Relaxed structures: amorphous Fe66P22Nb12

A learned potential made each cell by melting and quenching, and DFT then relaxed it at 0 K.

A cell of the glass, with its volume free (66 Fe, 12 Nb and 22 P atoms), relaxed in r2SCAN:
100
Lattice="10.7548 0 0 0 10.7548 0 0 0 10.7548" pbc="T T T"
P 5.52 10.056 0.331
P 0.282 2.474 0.505
P 4.392 6.675 0.495
P 4.193 2.321 0.602
Fe 10.09 6.67 0.663
Fe 1.334 8.956 0.907
Fe 4.458 4.545 1.01
P 7.981 7.352 1.015
Nb 6.711 2.857 1.121
Fe 2.083 6.263 1.162
P 8.419 0.089 1.3
Fe 2.199 3.814 1.357
Fe 10.664 0.292 1.494
Fe 10.68 4.536 1.738
Fe 2.143 1.097 1.78
Nb 3.949 8.777 1.868
Fe 4.962 0.682 1.985
Fe 6.101 6.695 2.004
Fe 6.924 9.263 2.012
Fe 9.076 2.382 2.134
Fe 9.463 8.847 2.112
Fe 8.275 5.188 2.207
P 5.892 4.619 2.746
Fe 7.15 0.929 3.006
P 1.92 7.638 2.951
Fe 10.475 6.947 3.078
Nb 3.926 2.86 3.2
Nb 3.804 5.974 3.317
P 3.486 0.091 3.62
Fe 10.747 1.575 3.649
P 1.472 3.159 3.598
Fe 1.34 5.327 3.635
Nb 1.077 9.824 3.642
Fe 9.141 10.571 3.665
P 5.47 7.844 3.761
Fe 7.266 3.333 3.856
Fe 9.781 4.075 3.92
Fe 7.691 8.289 4.13
Fe 5.561 9.978 4.061
P 8.779 6.23 4.394
Fe 6.555 6.034 4.56
Fe 5.705 1.533 4.652
Fe 3.498 8.641 4.677
Fe 2.105 1.316 4.956
Fe 5.162 4.141 5.032
Fe 8.617 1.921 5.083
Fe 9.869 8.577 5.075
Fe 1.728 7.197 5.211
Fe 2.481 4.424 5.561
Fe 10.57 5.779 5.697
Nb 7.48 10.347 5.758
Fe 10.355 0.444 5.889
Fe 0.198 3.027 5.862
Fe 8.329 4.451 5.938
Fe 4.138 6.357 5.949
P 3.92 2.453 5.987
Fe 5.706 8.212 6.111
Fe 1.386 9.652 6.299
Nb 4.117 10.719 6.266
P 6.133 5.258 6.696
Fe 8.395 6.939 6.708
P 0.191 7.728 6.891
Nb 6.352 2.625 6.967
Fe 3.309 8.336 7.197
Fe 1.791 1.26 7.445
Fe 8.984 2.734 7.497
Fe 3.976 4.182 7.569
Fe 9.264 9.052 7.636
Fe 10.296 4.596 7.749
P 6.103 0.308 7.78
Nb 1.988 6.179 7.77
P 1.691 3.643 7.865
P 6.953 8.367 8.007
Fe 8.352 0.577 8.09
P 10.563 0.122 8.224
Fe 7.617 4.961 8.382
Fe 4.116 1.618 8.497
Nb 5.137 6.582 8.535
P 2.797 10.258 8.475
Fe 1.033 8.875 8.715
Fe 10.125 6.687 8.751
Fe 4.912 9.507 8.849
Fe 0.091 2.37 8.936
P 7.459 2.816 9.331
Fe 5.283 3.679 9.508
Fe 8.021 7.104 9.482
Fe 7.35 9.838 9.631
Fe 5.978 1.185 9.919
Fe 2.458 2.602 9.899
Fe 3.206 5.187 9.851
Fe 3.175 8.07 9.85
Fe 0.859 4.699 10.014
Fe 1.136 0.292 10.13
P 1.13 7.075 10.056
Fe 9.041 1.397 10.331
Nb 9.725 9.165 10.294
Nb 9.145 4.258 10.398
Fe 3.458 0.157 10.602
Fe 6.038 7.992 10.568
Fe 6.592 5.412 10.746

A cell of the glass, with its volume free (66 Fe, 12 Nb and 22 P atoms), relaxed in r2SCAN:
100
Lattice="10.8009 0 0 0 10.8009 0 0 0 10.8009" pbc="T T T"
Fe 7.127 8.021 0.088
Fe 2.327 7.693 0.248
P 3.599 9.597 0.177
P 7.313 2.04 0.31
P 5.887 6.232 0.281
Nb 5.928 10.469 0.285
P 4.143 3.441 0.362
Fe 6.363 4.116 0.499
Fe 10.184 10.618 0.512
Fe 3.123 1.269 0.748
Fe 3.608 5.715 0.827
Fe 9.545 2.585 0.916
Fe 0.938 3.772 0.989
P 8.831 8.867 1.225
Fe 0.043 7.833 1.354
Fe 1.521 10.06 1.508
Fe 8.08 0.461 1.718
P 1.446 5.956 1.681
Fe 9.915 5.546 1.885
Fe 7.502 6.461 2.029
Nb 4.986 7.912 1.973
Nb 5.431 2.052 2.187
Fe 3.049 3.546 2.19
Fe 0.841 1.525 2.265
Fe 7.872 3.714 2.256
Fe 3.824 10.244 2.339
Fe 2.461 7.862 2.69
Fe 5.507 5.083 2.802
Fe 7.419 8.967 2.836
P 5.968 10.562 2.807
P 9.411 1.525 3.147
Fe 10.229 3.605 3.113
Fe 9.863 10.112 3.105
P 2.925 1.48 3.178
Fe 9.283 7.586 3.411
Fe 3.13 5.647 3.461
P 0.509 8.525 3.51
Fe 1.565 3.705 3.904
Fe 0.455 6.093 3.855
P 6.483 7.091 4.039
Fe 1.747 10.392 4.024
P 6.496 3.329 4.075
P 3.546 9.088 4.335
Nb 8.349 5.41 4.399
Fe 4.298 0.39 4.581
Nb 7.297 0.753 4.68
Fe 5.755 9.147 4.652
Fe 8.687 2.961 4.812
Nb 4.034 3.149 4.839
Fe 4.281 7.08 4.978
Nb 0.045 1.322 5.229
Fe 1.772 7.859 5.226
Fe 8.118 8.776 5.266
Fe 5.627 5.116 5.377
Fe 10.513 4.219 5.608
Fe 10.619 9.231 5.622
Fe 2.166 5.591 5.877
Fe 9.993 6.725 6.004
P 1.712 3.21 6.052
Fe 6.862 3.01 6.289
P 9.028 10.693 6.326
P 5.293 1.128 6.371
Fe 6.678 7.173 6.498
Fe 2.152 9.974 6.486
Fe 3.011 1.528 6.764
Fe 4.919 8.847 6.936
Fe 9.155 2.228 7.173
Fe 8.638 4.635 7.191
P 2.924 7.645 7.192
Fe 4.456 6.019 7.303
P 6.35 4.811 7.531
Fe 8.805 8.484 7.592
Fe 2.919 4.088 7.73
Fe 0.523 5.062 7.665
Fe 5.014 2.883 7.805
Fe 0.582 7.742 7.769
Nb 7.15 0.546 7.933
Fe 0.683 2.423 7.96
Nb 10.507 10.485 8.345
P 9.545 6.304 8.424
P 1.984 0.566 8.535
Fe 6.663 8.925 8.575
Nb 4.398 0.075 8.682
Fe 7.152 6.489 8.805
Fe 2.396 9.079 8.843
Fe 2.489 6.187 8.941
Fe 7.432 3.29 9.005
Fe 3.038 2.423 9.434
Fe 9.983 3.758 9.368
Fe 4.852 4.772 9.406
Nb 4.637 7.769 9.545
Fe 9.095 1.545 9.585
P 1.449 4.087 9.561
Fe 9.462 8.035 9.911
Fe 5.38 2.014 10.005
Fe 8.242 10.067 9.988
Fe 0.375 6.05 10.247
P 0.635 8.986 10.208
Fe 0.752 1.675 10.439
Nb 8.512 5.388 10.709

A cell of the glass, with its volume free (66 Fe, 12 Nb and 22 P atoms), relaxed in r2SCAN:
100
Lattice="10.8082 0 0 0 10.8082 0 0 0 10.8082" pbc="T T T"
Fe 5.688 2.766 0.029
Fe 2.41 5.219 0.026
P 3.445 2.91 0.06
Nb 7.762 9.7 0.086
Fe 10.557 4.68 0.311
Fe 8.268 3.514 0.442
P 2.284 9.956 0.451
P 6.648 7.566 0.735
Fe 4.473 6.989 0.832
Fe 3.977 0.664 0.853
Fe 8.173 5.89 0.938
Fe 1.727 2.933 1.425
Fe 6.763 1.176 1.55
P 9.687 9.704 1.582
Fe 9.304 1.073 1.702
Fe 0.887 0.414 1.774
P 10.192 6.487 1.804
Fe 0.768 8.442 1.844
Fe 3.981 4.774 1.913
P 2.497 6.809 1.862
P 10.365 3.068 2.024
Fe 6.42 3.816 2.104
Fe 4.415 2.456 2.31
Fe 8.357 7.987 2.31
Fe 6.085 9.071 2.385
Nb 3.338 9.195 2.598
P 5.104 0.302 2.872
Fe 8.99 4.768 2.888
Nb 1.056 5.07 2.9
Nb 6.225 6.194 2.852
P 7.984 2.406 2.99
P 2.702 3.29 3.502
Fe 10.47 10.274 3.629
Nb 7.861 10.697 3.71
Fe 9.997 7.094 3.98
P 1.811 10.636 3.957
Fe 6.004 1.969 4.142
Nb 0.523 2.103 4.146
P 5.188 8.005 4.222
Nb 3.32 6.482 4.324
Fe 4.72 4.102 4.385
Fe 7.231 4.118 4.409
Fe 7.442 8.12 4.759
Fe 5.534 10.069 4.843
Nb 3.552 1.386 4.919
Fe 1.004 8.569 4.918
P 8.278 6.02 4.966
Fe 10.117 4.527 5.051
Fe 8.217 2.142 5.227
P 0.967 6.22 5.214
P 9.465 9.088 5.18
Fe 3.293 9.266 5.241
Fe 2.204 4.248 5.51
Fe 6.06 5.913 5.528
Fe 9.821 0.5 5.973
Fe 1.559 0.033 6.332
Fe 6.054 0.915 6.359
P 9.851 2.793 6.579
Fe 5.976 3.436 6.608
Fe 7.771 9.771 6.572
Fe 4.126 5.296 6.699
Nb 9.923 7.069 6.708
Nb 5.105 7.966 6.749
Fe 1.169 2.519 6.766
Fe 8.255 4.507 6.851
Fe 3.666 2.753 7.024
Fe 7.469 7.144 7.14
Nb 2.132 7.422 7.244
Fe 3.929 10.576 7.228
Fe 0.273 4.75 7.251
Fe 10.601 9.565 7.345
Fe 8.007 1.776 7.577
P 2.461 4.988 8.125
Fe 6.08 5.535 8.069
P 2.407 1.252 8.215
Fe 10.77 1.132 8.403
Fe 6.259 10.074 8.397
Fe 5.442 1.766 8.531
P 8.798 10.64 8.515
P 3.896 8.749 8.726
Fe 8.691 8.431 8.779
Fe 9.718 3.459 8.876
P 0.254 8.092 8.927
Fe 1.857 9.921 8.882
Fe 7.099 3.549 8.999
Fe 4.454 4.036 9.062
Fe 4.014 6.482 9.216
Fe 1.512 3.303 9.348
Nb 8.553 5.783 9.269
Fe 0.686 5.929 9.311
Fe 6.234 7.722 9.297
Fe 8.11 1.46 10.034
Fe 10.514 10.23 10.23
P 5.872 0.457 10.368
Fe 1.919 1.149 10.408
Fe 2.168 7.851 10.458
Fe 10.526 2.099 10.736
Fe 6.05 5.286 10.674
Fe 9.904 7.652 10.789
Fe 4.859 9.2 10.782

A cell of the glass, with its volume free (66 Fe, 12 Nb and 22 P atoms), relaxed in r2SCAN:
100
Lattice="10.7839 0 0 0 10.7839 0 0 0 10.7839" pbc="T T T"
Fe 6.294 1.88 0.077
Nb 1.651 2.202 0.094
Fe 0.606 4.854 0.126
Fe 7.309 6.046 0.077
Fe 9.643 9.409 0.228
Fe 0.9 7.924 0.292
Fe 4.893 9.978 0.628
Fe 8.176 3.681 0.746
Fe 3.315 4.71 0.693
Fe 3.698 7.633 0.771
Fe 5.682 4.108 0.874
P 7.47 9.531 0.932
P 9.369 5.636 0.997
P 2.925 0.262 1.128
Nb 8.864 1.269 1.205
P 5.378 6.297 1.239
Fe 0.519 10.665 1.519
Fe 4.189 2.185 1.645
Fe 8.814 7.684 1.705
Fe 1.947 6.406 1.901
Fe 6.452 0.427 2.087
P 0.144 2.635 2.257
Fe 5.974 8.389 2.318
Fe 2.551 9.1 2.305
P 6.773 2.857 2.43
Fe 2.095 3.681 2.356
P 0.245 8.039 2.409
Nb 7.324 5.499 2.677
Fe 8.863 9.854 2.866
Fe 4.816 4.292 3.099
Nb 10.749 5.406 3.133
Fe 4.136 6.862 3.113
Fe 4.322 10.621 3.1
Fe 2.01 1.116 3.16
Fe 8.97 3.404 3.203
Fe 10.109 1.106 3.666
P 7.701 7.744 3.785
Fe 0.457 9.791 3.803
Fe 7.783 1.34 3.902
Fe 2.593 5.254 4.03
Fe 5.343 1.957 4.055
Fe 1.864 7.748 4.198
P 3.276 3.046 4.275
Fe 6.634 9.985 4.286
Fe 0.847 2.914 4.525
Fe 9.907 7.748 4.494
Fe 5.831 6.44 4.744
Fe 4.572 8.694 4.833
Fe 6.897 3.77 4.944
Fe 8.777 5.667 4.941
Fe 2.59 10.161 4.958
P 4.892 0.243 5.38
P 0.675 0.643 5.405
P 3.539 6.62 5.599
Nb 9.051 10.339 5.622
Fe 9.209 2.515 5.734
P 10.735 4.475 5.829
Fe 2.609 1.626 5.902
Fe 0.886 6.545 6.005
Fe 7.63 8.107 5.981
Fe 7.024 1.416 6.221
Fe 0.392 8.998 6.157
Fe 4.755 2.603 6.415
P 7.081 5.713 6.396
Nb 2.446 4.235 6.498
Fe 2.638 8.466 6.66
Fe 4.914 5.131 6.772
Fe 6.382 10.011 6.893
Fe 8.896 4.491 7.097
Fe 9.449 7.026 7.334
Fe 3.916 10.537 7.267
Nb 5.175 7.735 7.405
Fe 6.66 3.727 7.568
P 9.23 0.914 7.677
Nb 1.35 0.047 7.786
Fe 2.779 6.399 7.841
Nb 0.233 2.802 7.892
P 2.823 2.151 8.198
Fe 5.707 1.408 8.291
Fe 0.435 5.496 8.327
P 7.687 8.403 8.277
Fe 9.716 9.423 8.328
Fe 0.768 7.93 8.367
Fe 7.224 6.222 8.505
Fe 8.171 2.381 9.046
P 5.217 9.953 9.015
Fe 2.428 4.293 9.12
Fe 9.115 4.8 9.429
Nb 3.105 8.758 9.364
Nb 7.562 10.592 9.481
Nb 4.747 5.876 9.569
Fe 4.423 3.085 9.708
P 6.745 4.113 9.72
Fe 3.746 0.741 9.802
Fe 10.244 0.737 9.76
Fe 9.483 7.153 9.935
P 0.839 9.816 9.93
P 2.235 6.407 10.084
Fe 6.138 8.126 10.236
P 10.078 2.899 10.297
